Relaxed structures: Cu10Sn3 with Au on 4 of 20 Cu sites

The cell and atoms relaxed within their starting symmetry. The learned potential PET-MAD chose the sites of any additives.

The crystal (Au4Cu16Sn6), relaxed in r2SCAN:
{"group": "P6_3", "cell": {"a": 7.475, "c": 8.015}, "sites": [["Au", "2a", 0, 0, 0.4914], ["Au", "2b", "1/3", "2/3", 0.0568], ["Cu", "2b", "1/3", "2/3", 0.405], ["Cu", "2b", "1/3", "2/3", 0.7258], ["Cu", "6c", 0.016, 0.3566, 0.8912], ["Cu", "6c", 0.0425, 0.3705, 0.5671], ["Sn", "6c", 0.0167, 0.3173, 0.2347]]}
